Relaxed structures: amorphous SiO2/HfO2 with an oxide layer of 50% P and 50% Sr

Each slab has the added oxide between SiO2 below and HfO2 above. Learned potentials melted, quenched and relaxed it. DFT then relaxed only its middle, for up to 12 steps.

A slab (Hf24O110P4Si24Sr4), relaxed in r2SCAN:
166
Lattice="10.5 0 0 0 10.5 0 0 0 30" pbc="T T F"
O 4.976 3.59 5.439
O 7.311 4.863 5.491
O 5.118 6.359 5.499
O 5.819 0.955 5.64
O 6.064 8.851 5.551
O 8.697 2.614 5.745
O 8.28 0.032 5.772
O 0.345 1.408 5.818
O 3.318 1.573 5.918
Si 5.746 4.946 5.955
Si 4.845 2.131 6.191
O 9.864 5.05 6.249
Si 5.002 7.804 6.229
O 3.46 8.271 6.154
Si 6.719 10.214 6.176
Si 9.296 1.217 6.321
Si 8.514 4.124 6.303
Si 1.825 1.175 6.495
O 1.703 10.051 6.501
O 1.164 7.209 6.706
Si 2.095 8.552 6.981
Si 0.31 5.913 7.28
O 5.679 4.941 7.588
O 5.481 2.404 7.701
O 1.847 2.175 7.783
O 7.958 3.794 7.8
O 5.318 7.782 7.829
O 6.62 9.999 7.813
O 9.252 0.925 7.951
O 1.253 4.799 8.013
Si 6.4 3.652 8.272
O 9.771 6.56 8.306
O 2.117 8.838 8.58
Si 1.799 3.466 8.762
Si 5.643 9.071 8.762
O 8.858 8.914 8.98
O 4.357 10.012 9.08
Si 8.965 0.019 9.252
O 3.057 3.95 9.618
Si 9.409 7.453 9.633
Si 2.904 9.731 9.655
O 6.372 3.55 9.834
O 0.73 2.835 9.898
O 10.325 0.247 10.097
O 2.339 0.683 10.078
O 7.776 0.627 10.18
O 6.172 8.558 10.203
O 8.361 6.496 10.434
Si 0.935 1.322 10.496
O 0.122 7.663 10.737
O 2.981 8.802 10.916
O 3.723 6.158 10.96
Si 3.26 4.576 11.155
Si 6.025 3.679 11.402
O 4.455 3.609 11.7
O 6.406 5.212 11.742
Si 7.422 0.887 11.758
Si 3.434 7.527 11.763
Si 6.16 8.633 11.844
Si 7.729 6.146 11.926
O 6.865 2.391 11.998
O 0.747 1.541 12.107
O 2.007 4.573 12.102
Sr 10.346 3.917 12.186
O 6.435 10.189 12.239
Si 0.534 7.913 12.333
O 7.313 7.66 12.444
O 4.784 8.059 12.483
O 0.413 9.525 12.543
O 8.805 0.75 12.61
O 2.099 7.415 12.686
O 8.582 5.253 12.914
Si 10.359 0.453 12.955
O 10.231 7.211 13.482
O 10.277 3.131 14.49
O 0.032 0.605 14.559
O 5.811 3.224 14.564
Sr 1.565 6.138 14.877
Sr 7.907 4.242 15.113
Sr 9.281 8.459 15.428
P 10.271 1.945 15.456
O 8.805 1.774 15.911
P 5.3 2.892 15.947
O 3.767 2.874 16.036
O 9.243 6.088 16.136
O 0.918 7.933 16.261
O 3.593 5.495 16.358
O 5.945 1.572 16.472
O 0.839 1.933 16.515
O 5.445 7.315 16.639
O 7.473 9.607 16.712
O 0.689 4.732 16.831
O 5.961 3.986 16.907
P 4.288 6.521 17.247
P 9.921 5.447 17.354
Hf 7.594 1.01 17.539
Hf 2.453 3.653 17.516
O 3.209 7.413 17.847
O 8.9 4.579 18.093
Hf 6.391 8.626 18.098
Hf 1.235 8.156 18.161
O 2.119 9.943 18.357
O 9.335 1.747 18.457
O 10.297 6.492 18.453
O 4.115 2.865 18.566
O 4.943 5.898 18.561
O 10.107 9.436 18.604
O 4.803 9.523 18.583
O 1.604 2.549 18.947
O 2.441 5.019 18.941
Hf 0.672 0.764 18.993
O 6.935 2.321 19.046
Hf 5.774 3.977 19.012
O 7.348 10.211 19.157
O 7.657 7.577 19.341
Hf 8.652 2.74 20.103
Hf 8.831 5.971 20.086
O 2.105 7.815 20.083
Hf 3.465 9.546 20.057
O 7.346 4.547 20.201
Hf 3.396 6.255 20.168
Hf 8.805 9.325 20.155
Hf 3.229 2.281 20.284
O 1.99 0.638 20.528
O 4.531 0.816 20.641
O 9.735 0.752 20.637
O 9.904 4.253 20.625
O 4.494 4.237 20.661
O 9.812 7.666 20.73
O 4.637 7.811 20.655
O 3.417 2.517 22.291
O 8.668 2.513 22.29
O 3.42 6.01 22.285
O 8.667 6.014 22.286
O 3.417 9.526 22.283
O 8.666 9.525 22.282
O 0.693 2.515 22.489
O 5.943 2.511 22.48
O 0.69 6.012 22.483
O 5.941 6.008 22.486
O 0.69 9.516 22.479
O 5.939 9.511 22.483
Hf 4.824 0.762 22.771
Hf 10.074 0.765 22.774
Hf 4.824 4.258 22.777
Hf 10.076 4.261 22.777
Hf 4.83 7.76 22.773
Hf 10.077 7.765 22.77
Hf 2.161 2.513 23.877
Hf 7.408 2.509 23.872
Hf 2.162 6.012 23.868
Hf 7.412 6.008 23.871
Hf 2.161 9.516 23.867
Hf 7.412 9.513 23.868
O 3.45 0.765 24.245
O 8.699 0.761 24.247
O 3.452 4.263 24.249
O 8.7 4.264 24.245
O 3.454 7.765 24.238
O 8.704 7.766 24.239
O 1.008 0.762 24.301
O 6.257 0.762 24.297
O 1.012 4.266 24.303
O 6.26 4.257 24.302
O 1.015 7.764 24.291
O 6.265 7.76 24.297

A slab (Hf24O110P4Si24Sr4), relaxed in r2SCAN:
166
Lattice="10.5 0 0 0 10.5 0 0 0 31" pbc="T T F"
O 4.485 0.013 5.467
O 4.401 7.62 5.529
O 4.502 2.638 6.013
O 2.312 8.982 6.107
Si 3.951 9.093 6.066
O 3.802 5.15 6.209
Si 5.057 1.201 6.464
O 6.688 1.162 6.629
O 2.048 3.235 6.841
Si 4.222 6.594 6.81
Si 3.596 3.694 6.857
O 0.42 6.954 7.244
Si 1.615 8.083 7.316
O 8.996 0.065 7.516
O 10.227 4.294 7.466
O 4.698 9.013 7.529
O 5.656 6.439 7.553
O 8.428 6.353 7.742
O 2.917 7.122 7.725
Si 7.608 0.792 7.945
Si 0.862 3.185 7.941
O 4.47 0.941 7.981
Si 9.959 5.845 7.983
O 0.477 1.61 8.124
O 0.916 9.347 8.117
Si 10.395 0.1 8.378
O 4.059 3.789 8.405
Si 6.963 6.134 8.445
O 6.933 4.547 8.735
Si 5.059 10.08 8.677
O 8.03 2.126 8.816
O 6.671 10.283 8.844
O 1.39 3.783 9.368
O 10.158 5.768 9.588
O 6.749 7.278 9.553
Si 7.299 3.259 9.703
Si 4.584 3.723 9.93
O 5.819 2.67 10.005
O 4.24 9.979 10.046
O 10.019 10.283 9.996
Si 0.68 4.785 10.432
O 5.183 5.07 10.708
O 3.406 3.273 10.905
O 8.164 3.537 11.024
O 1.777 5.849 10.979
Si 6.949 7.783 11.033
O 8.407 8.419 11.146
Si 9.797 9.235 11.214
O 3.088 8.073 11.269
O 0.461 8.131 11.446
Si 4.227 9.178 11.435
O 10.475 3.976 11.585
O 5.77 8.726 11.599
Si 1.798 7.238 11.771
O 6.936 6.504 12.021
Si 5.622 5.524 12.213
Si 9.164 3.232 12.378
O 2.568 1.584 12.465
Si 3.567 2.896 12.467
O 5.076 2.257 12.669
O 9.512 9.922 12.694
O 10.163 1.923 12.824
O 3.878 10.058 12.766
O 4.373 6.235 12.888
O 7.774 2.346 13.147
O 6.242 4.489 13.253
O 1.408 10.215 13.275
P 2.788 0.429 13.445
O 1.903 6.917 13.365
Si 10.461 0.509 13.463
Si 6.29 2.907 13.537
O 3.134 3.895 13.576
O 9.181 4.46 13.579
Sr 8.577 7.213 13.912
Si 3.338 6.56 14.095
O 3.902 8.075 14.485
O 6.433 7.739 14.577
O 3.039 0.835 14.851
Sr 7.429 0.388 14.951
O 10.222 0.495 15.081
O 6.024 2.515 15.075
P 9.532 4.384 15.137
P 5.244 8.358 15.267
O 0.194 3.497 15.417
O 9.915 5.903 15.409
O 5.366 9.862 15.361
O 3.267 5.765 15.481
Sr 2.55 3.275 15.811
O 8.226 4.078 15.829
O 8.888 9.098 15.818
O 0.844 8.869 16.08
P 10.162 9.825 16.226
O 4.966 7.798 16.669
Hf 6.631 3.106 16.941
Hf 0.41 6.897 16.988
O 7.488 1.203 17.134
O 5.685 4.841 17.254
Sr 4.006 10.417 17.339
Hf 4.168 6.044 17.424
O 10.201 0.125 17.55
O 2.149 6.697 17.826
O 5.036 2.247 17.94
O 10.444 5.253 18.115
O 3.025 4.365 18.175
O 9.805 7.865 18.177
O 8.127 3.245 18.38
O 2.406 1.579 18.456
Hf 8.338 1.274 18.956
O 2.322 9.33 18.984
O 4.636 6.802 19.236
O 5.039 9.354 19.176
O 7.822 9.817 19.228
Hf 3.758 2.82 19.33
Hf 1.11 0.287 19.352
Hf 1.543 5.304 19.408
O 7.678 6.455 19.406
Hf 8.688 4.761 19.488
Hf 8.818 8.216 19.817
O 10.077 1.79 20.062
Hf 3.565 8.263 20.18
O 6.895 1.437 20.372
O 4.43 4.558 20.524
O 1.828 6.909 20.496
O 10.281 9.544 20.481
O 1.997 3.523 20.625
O 10.319 4.954 20.608
Hf 5.954 5.887 20.646
Hf 6.217 9.975 20.603
O 7.18 4.262 20.685
O 1.829 0.696 21.186
O 4.388 2.121 21.219
O 7.139 8.265 21.256
O 4.291 9.862 21.5
O 9.623 7.391 21.586
Hf 0.643 2.248 21.858
O 4.203 7.272 21.903
Hf 3.388 3.933 22.226
Hf 6.088 2.184 22.337
Hf 0.334 5.787 22.427
O 6.886 0.149 22.548
O 6.701 6.018 22.495
Hf 0.184 9.185 22.457
O 2.342 5.519 22.693
Hf 3.245 0.428 22.928
O 10.435 3.853 22.974
Hf 8.108 7.471 23.01
O 10.394 0.685 23.071
O 2.493 2.356 23.101
O 5.127 3.98 23.202
O 1.96 9.483 23.232
O 7.915 2.559 23.266
O 0.873 7.394 23.48
Hf 2.965 7.552 23.483
O 9.05 9.15 23.627
O 9.171 5.893 23.716
O 4.962 1.171 23.752
Hf 8.683 0.809 24.186
Hf 5.769 5.693 24.225
O 4.081 9.284 24.184
Hf 6.001 9.736 24.165
O 6.567 7.764 24.336
Hf 8.807 3.936 24.401
O 4.015 6.425 24.728
O 7.153 4.694 25.2
O 9.406 2.28 25.305
O 7.241 0.117 25.356

A slab (Hf24O110P4Si24Sr4), relaxed in r2SCAN:
166
Lattice="10.5 0 0 0 10.5 0 0 0 30" pbc="T T F"
O 0.985 2.749 5.33
O 1.237 5.369 5.457
O 4.037 5.784 5.528
O 2.121 0.061 5.704
O 10.129 0.573 5.705
O 2.299 7.861 5.682
O 9.185 4.072 5.913
Si 1.067 1.28 6.039
Si 0.334 4.105 6.027
O 6.572 4.59 6.016
Si 2.515 6.272 6.005
O 8.583 8.67 6.01
O 7.373 2.01 6.092
O 6.233 7.219 6.076
Si 5.492 5.781 6.342
Si 7.741 3.559 6.544
O 6.373 9.893 6.549
Si 1.964 9.177 6.579
Si 9.562 9.841 6.618
Si 7.108 8.425 6.708
Si 7.122 0.737 7.107
O 0.416 9.106 7.129
O 8.574 0.166 7.634
O 1.441 1.63 7.608
O 0.587 4.054 7.628
O 2.531 6.176 7.623
O 5.068 5.57 7.902
O 2.905 9.26 7.905
O 7.752 3.458 8.199
O 3.155 3.699 8.173
Si 1.657 3.068 8.345
O 7.347 8.009 8.268
O 6.284 1.317 8.364
Si 3.575 5.255 8.457
Si 6.882 2.537 9.242
O 9.601 8.29 9.475
Si 2.641 9.177 9.506
O 1.614 7.944 9.704
Si 8.018 8.327 9.719
O 1.612 2.802 9.92
O 2.137 0.12 9.976
O 5.572 3.082 10.049
O 3.216 5.535 9.99
Si 0.226 7.531 10.343
O 10.308 1.187 10.431
O 7.879 2.146 10.415
O 10.423 5.919 10.372
O 3.897 8.731 10.45
O 7.65 9.653 10.608
Si 1.41 1.37 10.727
O 7.733 7.071 10.718
O 5.801 5.458 10.904
Si 9.224 1.999 11.273
Si 5.377 3.983 11.359
Si 2.906 5.295 11.559
O 9.662 3.538 11.709
Si 10.391 5.011 11.748
Si 6.589 6.587 11.715
O 3.877 4.022 11.948
O 0.249 8.099 11.884
Si 4.021 8.167 11.985
O 1.461 4.841 12.093
O 1.831 1.499 12.221
O 3.271 6.724 12.224
O 5.634 7.786 12.169
Si 7.827 10.033 12.207
O 8.814 0.898 12.447
O 6.295 3.536 12.65
O 9.664 5.998 12.839
O 8.462 8.655 12.952
O 6.556 10.448 13.043
O 7.124 5.878 13.092
Si 9.745 7.622 13.062
O 3.751 9.19 13.154
Sr 3.825 1.106 13.283
P 6.654 4.563 13.863
O 7.773 3.918 14.595
O 5.42 4.926 14.619
O 10.234 7.76 14.599
Sr 5.681 8.756 14.654
Sr 7.86 1.522 14.81
O 5.672 0.751 15.407
O 3.327 1.524 15.602
O 10.09 9.938 15.802
P 10.057 8.4 16.017
P 4.591 1.278 16.375
O 4.65 7.773 16.57
O 8.674 8.002 16.595
O 0.741 7.897 16.816
Sr 4.663 5.361 16.893
O 8.649 1.606 17.143
O 5.108 2.568 17.114
Hf 10.36 0.746 17.439
O 2.689 4.165 17.362
O 4.422 0.226 17.495
O 0.907 2.471 17.491
Hf 4.278 8.784 18.167
P 1.957 3.256 18.292
O 10.008 9.468 18.533
O 2.34 9.665 18.528
O 6.756 6.254 18.6
Hf 8.032 7.819 18.643
O 6.335 8.934 18.585
O 2.954 7.049 18.85
Hf 1.093 8.01 18.936
O 6.466 1.067 18.962
O 2.852 2.144 18.983
O 9.863 6.828 18.978
Hf 8.187 2.24 19.13
Hf 4.938 2.435 19.203
O 9.972 1.338 19.28
O 9.095 3.971 19.343
O 1.444 4.163 19.494
O 4.435 4.429 19.464
O 6.618 3.415 19.89
O 4.448 9.349 20.23
Hf 6.313 5.346 20.315
Hf 9.912 5.365 20.346
Hf 2.982 5.608 20.283
O 8.151 9.036 20.347
Hf 2.708 0.088 20.382
Hf 6.363 10.139 20.351
Hf 9.889 10.284 20.511
O 1.093 9.105 20.639
O 4.549 1.29 20.842
O 1.175 6.423 20.827
O 8.114 1.103 20.907
O 8.12 6.224 20.889
O 4.7 6.454 20.941
O 1.137 1.126 21
O 2.87 5.216 22.542
O 6.379 5.221 22.538
O 9.877 5.221 22.544
O 2.872 10.465 22.54
O 6.381 10.468 22.538
O 9.882 10.468 22.534
O 2.875 2.489 22.74
O 6.378 2.493 22.73
O 9.876 2.495 22.732
O 2.885 7.742 22.737
O 6.384 7.745 22.728
O 9.887 7.742 22.736
Hf 1.124 1.375 23.023
Hf 4.628 1.377 23.025
Hf 8.129 1.377 23.019
Hf 1.134 6.625 23.03
Hf 4.634 6.628 23.023
Hf 8.134 6.628 23.024
Hf 2.876 3.96 24.125
Hf 6.379 3.962 24.119
Hf 9.876 3.961 24.125
Hf 2.885 9.21 24.125
Hf 6.387 9.21 24.12
Hf 9.887 9.213 24.121
O 1.128 -0.001 24.495
O 4.63 0.001 24.493
O 8.138 0.001 24.489
O 8.126 2.811 24.548
O 1.128 5.25 24.502
O 4.626 5.252 24.491
O 8.125 5.253 24.497
O 8.133 8.061 24.55
O 1.122 2.808 24.552
O 4.63 2.812 24.55
O 1.139 8.057 24.557
O 4.64 8.06 24.552

A slab (Hf24O110P4Si24Sr4), relaxed in r2SCAN:
166
Lattice="10.5 0 0 0 10.5 0 0 0 30" pbc="T T F"
O 3.092 10.142 5.436
O 5.09 1.649 5.453
O 2.459 2.173 5.469
O 7.808 2.2 5.718
O 2.63 7.328 5.743
Si 3.602 1.123 5.939
O 10.441 2.784 6.033
O 6.095 4.151 5.98
O 2.141 4.635 6.127
O 9.418 0.23 6.197
Si 6.279 2.517 6.17
O 0.182 6.115 6.189
Si 3.26 8.761 6.286
Si 1.507 3.139 6.365
Si 9.194 1.832 6.495
Si 1.749 6.162 6.519
O 4.846 8.746 6.51
O 8.343 5.433 6.626
O 9.32 8.074 6.753
O 6.265 6.781 6.925
Si 6.777 5.261 6.97
O 7.219 9.412 7.048
Si 9.443 6.507 7.125
Si 8.832 9.543 7.149
Si 6.088 8.315 7.416
O 3.617 1.126 7.569
O 6.202 2.205 7.769
O 2.619 8.9 7.764
O 1.699 2.822 7.96
O 8.988 1.961 8.12
O 1.749 6.509 8.126
O 6.53 4.688 8.47
Si 3.077 2.262 8.597
O 9.324 9.931 8.648
O 4.138 3.494 8.697
Si 5.746 3.326 8.847
O 9.465 6.393 8.756
Si 2.61 7.685 8.838
O 5.972 8.357 9.048
O 3.969 6.852 9.152
Si 9.085 0.878 9.313
O 2.842 1.635 10.073
Si 5.16 7.413 10.064
O 2.085 8.287 10.219
O 7.838 0.69 10.346
O 10.353 1.123 10.317
Si 9.584 5.864 10.271
O 6.205 3.067 10.373
O 9.48 4.316 10.468
O 6.007 6.183 10.635
O 0.494 6.375 10.967
O 8.515 6.754 11.166
O 10.376 9.01 11.232
Si 1.003 7.852 11.33
O 4.632 8.188 11.391
Si 0.07 0.063 11.56
Si 2.72 1.521 11.699
Si 7.132 6.283 11.8
Si 6.594 3.37 11.933
Si 7.883 0.865 11.962
O 1.507 0.46 12.12
O 4.027 0.739 12.245
O 7.929 2.447 12.278
Sr 10.403 3.361 12.266
O 2.323 2.892 12.417
O 7.238 4.801 12.372
O 9.334 0.411 12.58
O 6.625 0.164 12.657
O 1.568 7.859 12.841
O 5.406 2.982 12.86
O 6.566 7.323 12.924
Si 5.035 7.865 12.937
Si 5.132 0.288 13.3
O 4.059 6.788 13.689
O 4.796 9.236 13.757
Sr 3.802 3.934 14.102
Hf 2.317 7.283 14.501
O 5.122 1.055 14.729
O 1.7 5.457 14.659
O 6.39 4.93 15.641
O 1.63 8.93 15.714
O 7.882 7.397 15.979
O 7.383 2.596 16.145
O 6.789 9.68 16.119
O 2.567 3.232 16.263
Hf 6.009 1.03 16.446
O 5.377 7.64 16.372
P 6.536 3.845 16.613
Hf 1.468 4.899 16.62
O 3.219 6.554 16.616
P 6.844 8.235 16.585
O 0.506 6.964 16.666
O 5.182 3.056 16.856
O 10.21 4.303 16.948
P 0.739 8.465 16.87
O 9.93 9.202 17.114
P 4.455 6.878 17.43
O 4.43 0.68 17.627
Sr 8.832 6.18 17.871
Hf 3.424 2.717 17.989
O 7.143 4.217 18.033
Sr 9.021 2.595 18.06
O 5.15 5.736 18.094
O 7.026 8.276 18.176
O 1.622 8.631 18.201
O 7.165 0.842 18.33
O 2.449 4.455 18.45
O 2.194 1.166 18.548
O 4.244 7.996 18.51
Hf 3.33 9.926 18.816
Hf 8.618 9.734 18.86
O 9.916 0.625 19.176
O 0.183 6.087 19.34
O 4.959 2.864 19.519
O 9.584 8.356 19.782
O 10.461 3.115 19.896
Hf 6.066 4.646 20.016
Hf 6.164 1.207 20.066
Hf 0.96 1.401 20.145
Hf 1.292 4.626 20.089
Hf 0.935 7.844 20.079
O 4.862 9.975 20.075
Hf 5.894 7.811 20.173
O 7.38 6.324 20.28
O 2.061 9.81 20.469
O 7.453 9.908 20.537
O 2.388 2.839 20.607
O 7.31 2.877 20.557
O 4.917 6.23 20.585
O 2.257 6.406 20.648
O 1.051 1.108 22.189
O 6.301 1.103 22.201
O 1.047 4.603 22.189
O 6.296 4.597 22.203
O 1.049 8.105 22.191
O 6.298 8.093 22.202
O 3.58 1.102 22.385
O 8.829 1.1 22.394
O 3.576 4.606 22.387
O 8.823 4.598 22.402
O 3.578 8.105 22.387
O 8.827 8.1 22.398
Hf 7.712 2.848 22.689
Hf 2.463 2.853 22.668
Hf 7.712 6.349 22.689
Hf 2.462 6.354 22.671
Hf 7.715 9.85 22.685
Hf 2.463 9.854 22.671
Hf 5.047 1.101 23.782
Hf 10.304 1.101 23.78
Hf 5.045 4.602 23.783
Hf 10.304 4.599 23.781
Hf 5.045 8.101 23.783
Hf 10.302 8.101 23.781
O 1.099 2.854 24.146
O 1.098 6.352 24.147
O 1.097 9.856 24.146
O 6.342 2.848 24.162
O 9.157 2.848 24.214
O 3.9 2.853 24.198
O 6.343 6.346 24.162
O 3.9 6.355 24.202
O 9.158 6.352 24.211
O 3.899 9.852 24.205
O 6.341 9.85 24.152
O 9.156 9.852 24.211

A slab (Hf24O110P4Si24Sr4), relaxed in r2SCAN:
166
Lattice="10.5 0 0 0 10.5 0 0 0 30" pbc="T T F"
O 4.387 8.602 5.302
O 2.157 7.042 5.442
O 7.006 9.18 5.467
O 1.742 9.541 5.52
O 4.971 0.527 5.712
O 9.665 8.575 5.729
Si 2.89 8.423 5.877
Si 5.517 9.542 6.018
O 10.315 5.756 6.121
O 10.125 0.453 6.249
O 5.868 2.868 6.156
O 2.182 4.626 6.181
O 7.888 6.806 6.225
O 8.047 4.34 6.326
Si 8.16 8.385 6.3
Si 0.329 9.527 6.339
Si 1.388 6 6.419
O 3.144 2.26 6.465
Si 4.702 1.822 6.623
O 0.4 2.81 6.64
Si 8.85 5.644 6.79
Si 1.938 3.24 6.944
Si 7.188 3.207 7.048
Si 9.874 1.693 7.221
O 8.286 2.009 7.204
O 3.113 8.473 7.494
O 5.635 9.435 7.632
O 8.072 8.752 7.895
O 0.643 9.047 7.877
O 1.496 6.551 7.95
O 4.987 1.571 8.216
O 8.966 5.626 8.414
Si 1.843 8.073 8.418
O 1.97 3.516 8.529
O 6.578 3.609 8.518
O 10.328 1.296 8.706
Si 6.776 9.222 8.759
O 7.603 0.091 9.241
Si 5.471 2.697 9.312
Si 9.15 0.542 9.678
O 4.18 3.481 9.85
O 2.323 8.396 9.914
Si 2.619 3.793 9.956
Si 9.397 5.701 10.004
O 6.103 8.487 9.992
O 0.262 6.573 10.338
O 2.562 5.344 10.393
O 9.775 4.168 10.493
O 9.889 9.834 10.452
O 6.064 2.145 10.686
O 8.63 1.587 10.793
O 1.658 2.973 11.006
O 8.285 6.365 10.975
Si 1.474 6.085 11.33
Si 7.155 1.328 11.506
Si 2.622 8.622 11.498
Si 0.312 3.662 11.648
Si 5.851 8.908 11.557
O 4.202 8.964 11.774
O 6.51 10.368 11.787
Si 10.271 9.564 12.012
O 1.426 9.581 12.084
O 2.249 7.198 12.189
O 0.851 5.021 12.388
O 6.723 7.858 12.412
Si 8.212 7.121 12.466
O 9.538 8.19 12.496
O 10.245 2.742 12.826
O 9.699 0.228 12.971
O 7.583 1.92 12.953
Si 9.131 1.686 13.404
O 8.393 6.202 13.739
O 9.154 1.951 14.976
O 3.74 2.693 15.003
O 7.945 8.743 14.993
Sr 1.448 2.303 15.212
Sr 10.029 7.699 15.36
O 0.847 10.4 15.412
O 6.181 2.401 15.648
Sr 7.179 5.423 15.758
P 4.798 3.043 16.025
O 5.026 4.533 16.219
O 5.985 7.728 16.323
P 7.16 8.714 16.288
Hf 7.803 1.385 16.381
O 9.579 5.446 16.633
O 6.721 10.156 16.642
P 0.403 10.379 16.864
O 9.418 0.207 17.014
O 0.995 3.831 17.124
O 4.363 2.4 17.4
O 8.169 8.137 17.373
O 0.705 8.958 17.394
O 1.189 1.047 17.599
P 0.181 5.058 17.597
O 8.121 2.741 17.685
O 1.015 6.307 17.932
Sr 4.666 7.708 18.502
O 10.165 4.42 18.981
Hf 0.981 2.486 19.055
O 6.288 1.456 19.312
O 6.139 3.987 19.337
O 2.625 8.793 19.328
O 6.303 9.304 19.253
Hf 4.611 2.635 19.362
O 2.709 3.541 19.393
Hf 0.776 8.01 19.374
O 9.74 9.451 19.422
Hf 7.987 8.242 19.456
O 9.715 1.931 19.698
Hf 7.827 2.674 19.659
O 6.808 6.665 19.727
O 9.497 6.917 19.917
O 4.239 6.117 20.317
O 1.343 1.019 20.437
O 4.184 1.001 20.468
O 1.296 6.343 20.658
Hf 6.021 5.287 20.822
Hf 6.149 10.482 20.803
Hf 9.805 0.231 20.9
Hf 2.735 4.952 20.876
Hf 9.977 5.271 20.893
Hf 2.792 10.073 20.852
O 7.924 1.164 21.132
O 8.091 4.213 21.148
O 0.915 3.841 21.319
O 4.5 3.763 21.344
O 0.924 9.098 21.327
O 7.947 9.125 21.334
O 4.555 9.145 21.399
O 2.741 5.055 22.976
O 6.242 5.051 22.975
O 9.74 5.054 22.975
O 2.747 10.3 22.971
O 6.242 10.303 22.974
O 9.748 10.305 22.971
O 2.744 2.526 23.162
O 6.239 2.526 23.166
O 9.741 2.529 23.169
O 2.741 7.775 23.172
O 6.246 7.773 23.163
O 9.738 7.777 23.169
Hf 0.992 3.644 23.455
Hf 4.49 3.646 23.457
Hf 7.99 3.643 23.457
Hf 0.991 8.891 23.454
Hf 4.494 8.892 23.456
Hf 7.991 8.893 23.454
Hf 2.744 1.056 24.553
Hf 6.24 1.058 24.557
Hf 9.743 1.056 24.555
Hf 2.738 6.305 24.562
Hf 6.242 6.307 24.559
Hf 9.737 6.306 24.56
O 0.989 5.01 24.93
O 4.488 5.013 24.932
O 7.989 5.013 24.93
O 0.996 10.26 24.926
O 4.495 10.263 24.928
O 7.995 10.266 24.922
O 0.995 2.202 24.978
O 4.489 2.207 24.985
O 7.989 2.206 24.984
O 0.985 7.452 24.984
O 4.494 7.455 24.982
O 7.987 7.458 24.989
